Relaxed structures: Fddd BaAu2P4(001) on P42/mnm SnO2(110)

3 cells of BaAu2P4(001) on 4 of SnO2(110), with [100] along [001]; the film is strained by +0.7% and −1.7% in the plane and +0.9% along its normal. The learned potential PET-MAD placed the film on the substrate, for up to three pairs of terminations. DFT then relaxed up to 6 Å on each side of the interface, with the rest of the substrate held and the rest of the film rigid, and the same atoms of each slab alone.

The interface (30 Au, 15 Ba, 96 O, 60 P and 48 Sn atoms), relaxed in r2SCAN+rVV10:
249
Lattice="-6.4097 0 0 -3.2048 -13.4405 0 0 0 60.48" pbc="T T F"
O -6.411 -6.72 6.86
O -3.206 -6.72 6.86
O -3.206 0 6.86
O -0.001 0 6.86
O -8.012 -11.33 8.033
O -4.807 -11.33 8.033
O -8.013 -8.841 8.031
O -4.808 -8.841 8.031
Sn -4.808 -6.724 8.025
Sn -1.603 -6.724 8.025
O -4.807 -4.609 8.033
O -1.602 -4.609 8.033
O -4.808 -2.12 8.031
O -1.603 -2.12 8.031
Sn -4.808 -0.004 8.025
Sn -1.603 -0.004 8.025
Sn -6.411 -10.085 8.296
Sn -3.206 -10.085 8.296
Sn -6.411 -3.365 8.296
Sn -3.206 -3.365 8.296
O -6.408 -6.724 9.473
O -3.203 -6.724 9.473
O -6.408 -0.004 9.473
O -3.203 -0.004 9.473
O -6.41 -10.081 10.289
O -3.205 -10.081 10.289
O -6.41 -3.361 10.289
O -3.205 -3.361 10.289
Sn -6.41 -6.723 11.52
Sn -3.205 -6.723 11.52
Sn -3.205 -0.002 11.52
Sn 0 -0.002 11.52
O -8.012 -12.128 11.566
O -4.807 -12.128 11.566
Sn -8.012 -10.083 11.609
Sn -4.808 -10.083 11.609
O -8.012 -8.038 11.567
O -4.807 -8.038 11.567
O -4.807 -5.407 11.566
O -1.602 -5.407 11.566
Sn -4.808 -3.363 11.609
Sn -1.603 -3.363 11.609
O -4.807 -1.317 11.567
O -1.603 -1.317 11.567
O -6.41 -10.08 12.865
O -3.205 -10.08 12.865
O -6.41 -3.36 12.865
O -3.205 -3.36 12.865
O -6.41 -6.72 13.613
O -3.205 -6.72 13.613
O -3.205 0 13.613
O 0 0 13.613
O -8.012 -11.386 14.919
O -4.807 -11.386 14.919
Sn -6.41 -10.08 14.919
Sn -3.205 -10.08 14.919
O -8.012 -8.774 14.919
O -4.807 -8.774 14.919
Sn -4.807 -6.72 14.919
Sn -1.602 -6.72 14.919
O -4.807 -4.666 14.919
O -1.602 -4.666 14.919
Sn -6.41 -3.36 14.919
Sn -3.205 -3.36 14.919
O -4.807 -2.054 14.919
O -1.602 -2.054 14.919
Sn -4.807 0 14.919
Sn -1.602 0 14.919
O -6.41 -6.72 16.226
O -3.205 -6.72 16.226
O -3.205 0 16.226
O 0 0 16.226
O -6.41 -10.08 16.974
O -3.205 -10.08 16.974
O -6.41 -3.36 16.974
O -3.205 -3.36 16.974
O -8.012 -12.134 18.28
O -4.807 -12.134 18.28
Sn -8.012 -10.08 18.28
Sn -4.807 -10.08 18.28
O -8.012 -8.026 18.28
O -4.807 -8.026 18.28
Sn -6.41 -6.72 18.28
Sn -3.205 -6.72 18.28
O -4.807 -5.414 18.28
O -1.602 -5.414 18.28
Sn -4.807 -3.36 18.28
Sn -1.602 -3.36 18.28
O -4.807 -1.306 18.28
O -1.602 -1.306 18.28
Sn -3.205 0 18.28
Sn 0 0 18.28
O -6.41 -10.08 19.586
O -3.205 -10.08 19.586
O -6.41 -3.36 19.586
O -3.205 -3.36 19.586
O -6.41 -6.72 20.334
O -3.205 -6.72 20.334
O -3.205 0 20.334
O 0 0 20.334
Sn -4.801 -13.435 21.636
Sn -6.409 -10.077 21.622
Sn -3.207 -10.076 21.649
O -4.806 -8.764 21.644
Sn -8 -6.721 21.62
Sn -4.825 -6.721 21.624
O -1.603 -4.671 21.637
Sn -6.415 -3.363 21.612
Sn -3.203 -3.362 21.608
Sn -8.014 -13.439 21.655
O -8.015 -11.379 21.671
O -4.804 -11.377 21.664
O -8.015 -8.768 21.655
O -4.811 -4.668 21.662
O -4.811 -2.066 21.674
O -1.601 -2.063 21.668
O -3.207 -6.717 22.903
O -3.186 -0.015 22.947
O -6.421 -6.69 23.016
O -0.011 -0.003 22.961
O -6.399 -9.987 23.666
O -3.217 -10.021 23.748
O -6.438 -3.462 23.692
O -3.187 -3.426 23.676
O -4.805 -1.375 24.816
O -7.98 -12.098 24.881
Sn -3.227 -6.746 24.876
Sn -4.81 -3.368 24.883
O -4.806 -12.131 24.996
Sn -7.971 -10.066 24.98
Sn -4.856 -10.091 25.019
Sn -1.615 -3.362 24.953
O -1.582 -1.356 25.021
Sn -6.383 -0.011 25.034
Sn -3.2 -0.01 24.994
O -8.052 -7.996 25.106
O -4.811 -8.007 25.074
Sn -6.433 -6.678 25.107
O -4.744 -5.393 25.08
O -1.714 -5.387 25.114
O -6.435 -10.101 26.325
O -3.192 -9.983 26.369
O -6.389 -3.479 26.364
O -3.252 -3.251 26.362
P -3.529 -0.33 27.525
Au -9.062 -12.929 27.615
P -6.523 -6.335 27.674
P -3.354 -2.437 27.802
P -6.207 -4.159 27.893
P -3.149 -9.539 28.002
Au -4.752 -7.827 28.098
Ba -6.648 -10.675 28.864
P -3.664 -11.404 29.026
Au -1.591 -3.219 29.18
Ba -2.371 -6.504 29.932
Ba -5.387 -1.537 30.061
P -5.924 -5.309 31.54
P -8.316 -11.776 31.597
P -2.628 -9.71 31.588
P -5.048 -7.321 31.556
P -2.001 -2.765 31.592
P -2.708 -0.705 31.57
Au -3.994 -12.838 31.715
Au -6.982 -8.61 31.741
Au -3.958 -4.045 31.701
Au -5.481 -10.742 33.453
Au -2.276 -6.262 33.453
Au -5.481 -1.782 33.453
P -7.473 -11.957 33.623
P -3.48 -9.537 33.623
P -4.268 -7.477 33.623
P -6.685 -5.057 33.623
P -1.064 -2.997 33.623
P -3.48 -0.577 33.623
Ba -3.874 -12.984 35.352
Ba -7.079 -8.504 35.352
Ba -3.874 -4.024 35.352
P -6.672 -11.963 37.083
P -4.276 -9.527 37.08
P -3.467 -7.483 37.083
P -7.481 -5.047 37.08
P -6.672 -3.003 37.083
P -4.276 -0.567 37.08
Au -8.679 -10.746 37.246
Au -5.474 -6.266 37.246
Au -2.269 -1.786 37.246
Au -3.871 -12.987 38.976
Au -7.076 -8.507 38.976
Au -3.871 -4.027 38.976
P -5.876 -11.768 39.139
P -5.069 -9.724 39.138
P -2.671 -7.287 39.139
P -1.864 -5.244 39.138
P -5.876 -2.807 39.139
P -5.069 -0.763 39.138
Ba -8.681 -10.746 40.872
Ba -5.476 -6.266 40.872
Ba -2.271 -1.785 40.872
P -5.082 -11.781 42.596
P -5.867 -9.717 42.598
P -1.877 -7.301 42.596
P -2.662 -5.237 42.598
P -5.082 -2.82 42.596
P -5.867 -0.756 42.598
Au -7.081 -12.983 42.77
Au -3.876 -8.503 42.77
Au -7.081 -4.023 42.77
Au -8.685 -10.742 44.479
Au -5.48 -6.262 44.479
Au -2.276 -1.782 44.479
P -4.268 -11.957 44.649
P -6.685 -9.537 44.649
P -7.473 -7.477 44.649
P -3.48 -5.057 44.649
P -4.268 -2.997 44.649
P -0.276 -0.577 44.649
Ba -7.079 -12.984 46.378
Ba -3.874 -8.504 46.378
Ba -7.079 -4.024 46.378
P -3.467 -11.963 48.109
P -7.481 -9.527 48.106
P -6.672 -7.483 48.109
P -4.276 -5.047 48.106
P -3.467 -3.003 48.109
P -1.071 -0.567 48.106
Au -5.474 -10.746 48.272
Au -2.269 -6.266 48.272
Au -5.474 -1.786 48.272
Au -7.075 -12.984 50.031
Au -3.87 -8.504 50.031
Au -7.075 -4.024 50.031
P -9.08 -11.768 50.157
P -8.278 -9.723 50.157
P -5.875 -7.288 50.157
P -5.074 -5.243 50.157
P -2.67 -2.807 50.157
P -1.869 -0.763 50.157
Ba -5.476 -10.744 51.926
Ba -2.271 -6.263 51.926
Ba -5.476 -1.783 51.926
P -8.335 -11.73 53.547
P -2.602 -9.79 53.521
P -5.13 -7.25 53.547
P -5.806 -5.31 53.521
P -1.926 -2.77 53.547
P -2.602 -0.83 53.521
Au -3.873 -12.992 53.727
Au -7.078 -8.511 53.727
Au -3.873 -4.031 53.727

The strained slab of Fddd BaAu2P4(001) alone (30 Au, 15 Ba and 60 P atoms), relaxed in r2SCAN+rVV10:
105
Lattice="-6.4097 0 0 -3.2048 -13.4405 0 0 0 40.32" pbc="T T F"
P -3.21 -1.788 6.976
P -5.749 -4.435 7.229
Au -1.155 -2.978 7.209
Au -7.703 -13.217 7.418
P -6.063 -6.496 7.421
P -3.046 -11.613 7.656
P -3.825 -3.713 7.764
Au -4.362 -8.037 7.976
P -2.702 -9.696 8.494
Ba -5.954 -10.944 9.016
Ba -2.13 -5.995 9.359
Ba -5.626 -1.699 9.598
P -8.311 -11.72 11.126
P -2.58 -9.647 11.098
P -5.012 -7.193 11.077
P -5.874 -5.163 11.116
P -1.913 -2.711 11.117
P -2.728 -0.666 11.087
Au -3.986 -12.802 11.246
Au -6.987 -8.443 11.226
Au -3.898 -3.931 11.276
Au -5.49 -10.652 12.991
Au -2.286 -6.172 12.991
Au -5.49 -1.692 12.991
P -7.483 -11.867 13.162
P -3.49 -9.447 13.162
P -4.278 -7.387 13.162
P -6.695 -4.967 13.162
P -1.074 -2.907 13.162
P -3.49 -0.487 13.162
Ba -3.884 -12.894 14.89
Ba -7.089 -8.414 14.89
Ba -3.884 -3.934 14.89
P -6.682 -11.873 16.622
P -4.286 -9.438 16.619
P -3.477 -7.393 16.622
P -7.491 -4.958 16.619
P -6.682 -2.913 16.622
P -4.286 -0.477 16.619
Au -8.689 -10.656 16.785
Au -5.484 -6.176 16.785
Au -2.279 -1.696 16.785
Au -3.881 -12.897 18.514
Au -7.086 -8.417 18.514
Au -3.881 -3.937 18.514
P -5.886 -11.678 18.677
P -5.079 -9.634 18.677
P -2.681 -7.198 18.677
P -1.874 -5.154 18.677
P -5.886 -2.717 18.677
P -5.079 -0.674 18.677
Ba -8.691 -10.656 20.41
Ba -5.486 -6.176 20.41
Ba -2.281 -1.696 20.41
P -5.092 -11.691 22.135
P -5.877 -9.627 22.137
P -1.887 -7.211 22.135
P -2.672 -5.147 22.137
P -5.092 -2.731 22.135
P -5.877 -0.667 22.137
Au -7.091 -12.893 22.309
Au -3.886 -8.413 22.309
Au -7.091 -3.933 22.309
Au -8.695 -10.652 24.017
Au -5.49 -6.172 24.017
Au -2.286 -1.692 24.017
P -4.278 -11.867 24.188
P -6.695 -9.447 24.188
P -7.483 -7.387 24.188
P -3.49 -4.967 24.188
P -4.278 -2.907 24.188
P -0.286 -0.487 24.188
Ba -7.089 -12.894 25.916
Ba -3.884 -8.414 25.916
Ba -7.089 -3.934 25.916
P -3.477 -11.873 27.648
P -7.491 -9.438 27.645
P -6.682 -7.393 27.648
P -4.286 -4.958 27.645
P -3.477 -2.913 27.648
P -1.081 -0.477 27.645
Au -5.484 -10.656 27.811
Au -2.279 -6.176 27.811
Au -5.484 -1.696 27.811
Au -7.085 -12.894 29.57
Au -3.88 -8.414 29.57
Au -7.085 -3.934 29.57
P -9.09 -11.678 29.696
P -8.288 -9.633 29.695
P -5.885 -7.198 29.696
P -5.083 -5.153 29.695
P -2.68 -2.718 29.696
P -1.879 -0.673 29.695
Ba -5.486 -10.654 31.464
Ba -2.281 -6.174 31.464
Ba -5.486 -1.694 31.464
P -8.345 -11.64 33.085
P -2.612 -9.7 33.06
P -5.14 -7.16 33.085
P -5.816 -5.22 33.06
P -1.936 -2.68 33.085
P -2.612 -0.74 33.06
Au -3.883 -12.902 33.266
Au -7.088 -8.422 33.266
Au -3.883 -3.942 33.266
